Relaxed structures from a DFT study of Co(tmeda)Cl adsorbed on Si-terminated CoSi2(111)

They can include metastable forms and reference structures, such as a clean host or a free molecule. Learned potentials proposed many of the starting structures, and made any amorphous part.

A slab (C6ClCo49H16N2Si96), relaxed in rev-vdW-DF2 with the first 72 atoms held:
170
Lattice="13.1029 0 0 -6.5515 11.3475 0 0 0 30" pbc="T T F"
Si 4.368 0 6
Si 10.919 0 6
Si 1.092 1.891 6
Si 7.643 1.891 6
Si -2.184 3.783 6
Si 4.368 3.783 6
Si 1.092 5.674 6
Si 7.643 5.674 6
Si -2.184 7.565 6
Si 4.368 7.565 6
Si -5.46 9.456 6
Si 1.092 9.456 6
Co 2.184 0 6.772
Co 8.735 0 6.772
Co -1.092 1.891 6.772
Co 5.46 1.891 6.772
Co 2.184 3.783 6.772
Co 8.735 3.783 6.772
Co -1.092 5.674 6.772
Co 5.459 5.674 6.772
Co -4.368 7.565 6.772
Co 2.184 7.565 6.772
Co -1.092 9.456 6.772
Co 5.459 9.456 6.772
Si 0 0 7.544
Si 6.551 0 7.544
Si 3.276 1.891 7.544
Si 9.827 1.891 7.544
Si 0 3.783 7.544
Si 6.551 3.783 7.544
Si -3.276 5.674 7.544
Si 3.276 5.674 7.544
Si 0 7.565 7.544
Si 6.551 7.565 7.544
Si -3.276 9.456 7.544
Si 3.276 9.456 7.544
Si 2.184 0 9.088
Si 8.735 0 9.088
Si -1.092 1.891 9.088
Si 5.46 1.891 9.088
Si 2.184 3.783 9.088
Si 8.735 3.783 9.088
Si -1.092 5.674 9.088
Si 5.459 5.674 9.088
Si -4.368 7.565 9.088
Si 2.184 7.565 9.088
Si -1.092 9.456 9.088
Si 5.459 9.456 9.088
Co 0 0 9.861
Co 6.551 0 9.861
Co 3.276 1.891 9.861
Co 9.827 1.891 9.861
Co 0 3.783 9.861
Co 6.551 3.783 9.861
Co -3.276 5.674 9.861
Co 3.276 5.674 9.861
Co 0 7.565 9.861
Co 6.551 7.565 9.861
Co -3.276 9.456 9.861
Co 3.276 9.456 9.861
Si 4.368 0 10.633
Si 10.919 0 10.633
Si 1.092 1.891 10.633
Si 7.643 1.891 10.633
Si -2.184 3.783 10.633
Si 4.368 3.783 10.633
Si 1.092 5.674 10.633
Si 7.643 5.674 10.633
Si -2.184 7.565 10.633
Si 4.368 7.565 10.633
Si -5.46 9.456 10.633
Si 1.092 9.456 10.633
Si 6.548 0.002 12.189
Si 3.269 1.888 12.186
Si 9.823 1.889 12.178
Si -0.01 3.769 12.182
Si 6.556 3.778 12.188
Si 3.273 5.664 12.185
Si 9.827 5.669 12.186
Si -0.003 7.564 12.186
Si 6.556 7.556 12.186
Si 3.275 9.446 12.176
Si -3.281 9.46 12.187
Si 6.552 11.341 12.181
Co 4.362 0.002 12.944
Co 1.086 1.881 12.945
Co 7.646 1.892 12.947
Co 4.37 3.777 12.939
Co 10.908 3.774 12.947
Co 1.084 5.66 12.934
Co 7.647 5.666 12.944
Co -2.188 7.569 12.938
Co 4.371 7.555 12.935
Co 1.094 9.459 12.946
Co 7.642 9.451 12.937
Co 4.367 11.343 12.923
Si 8.736 0.001 13.714
Si -1.09 1.9 13.727
Si 5.462 1.886 13.721
Si 2.18 3.773 13.709
Si 8.735 3.777 13.744
Si -1.099 5.666 13.698
Si 5.464 5.664 13.719
Si 2.184 7.562 13.688
Si 8.73 7.561 13.723
Si 5.456 9.445 13.711
Si -1.094 9.459 13.713
Si -4.377 11.343 13.732
Si 10.94 0.026 15.188
Si 4.377 7.542 15.245
Si 7.632 9.448 15.243
Si 4.352 0.002 15.259
Si 1.073 1.898 15.268
Si 7.658 1.888 15.261
Si 4.369 3.772 15.257
Si 10.923 3.768 15.275
Si 1.082 5.648 15.251
Si 7.647 5.666 15.261
Si -2.2 7.572 15.254
Si 1.099 9.473 15.265
Co 8.798 0.004 16.015
Co 5.469 1.882 16.023
Co 12 1.884 16.036
Co 2.179 3.77 16.006
Co -1.101 5.67 15.984
Co 5.467 5.661 16.025
Co 2.179 7.547 15.973
Co 8.716 7.573 16.031
Co -1.097 9.466 16.012
Co 5.422 9.457 16.013
Co -4.39 11.343 16.049
Co 8.741 3.77 16.064
Si -0.003 7.571 16.634
Si 3.283 1.887 16.698
Si 6.549 3.776 16.713
Si -3.282 5.685 16.685
Si 3.274 5.667 16.67
Si 6.532 7.564 16.698
Si 3.254 9.397 16.714
Si -3.278 9.454 16.713
Si 0.019 11.344 16.669
Si 6.539 11.313 16.674
Si 9.804 1.915 16.84
Si 0.011 3.807 16.789
Co 10.92 0.035 17.649
H 0.432 1.452 18.693
H 11.335 2.954 18.902
Cl 3.017 9.756 18.901
N 0.034 4.012 19.047
H -1.534 5.438 19.046
H 0.107 6.126 19.031
H 1.899 2.994 19.234
H 1.99 4.759 19.251
H 6.966 10.462 19.267
C -0.519 5.324 19.444
N 11.899 0.459 19.567
C -0.226 1.581 19.567
C -0.878 2.955 19.553
C 1.402 3.9 19.599
H 5.464 9.705 19.867
C 6.111 10.585 19.945
H 10.2 1.512 20.311
H 0.402 1.481 20.474
H -0.534 5.397 20.547
C 10.885 0.715 20.624
H -1.199 3.237 20.573
H 1.365 3.899 20.704
H 3.752 11.155 20.801
H 6.484 10.686 20.981
H 11.39 1.001 21.566
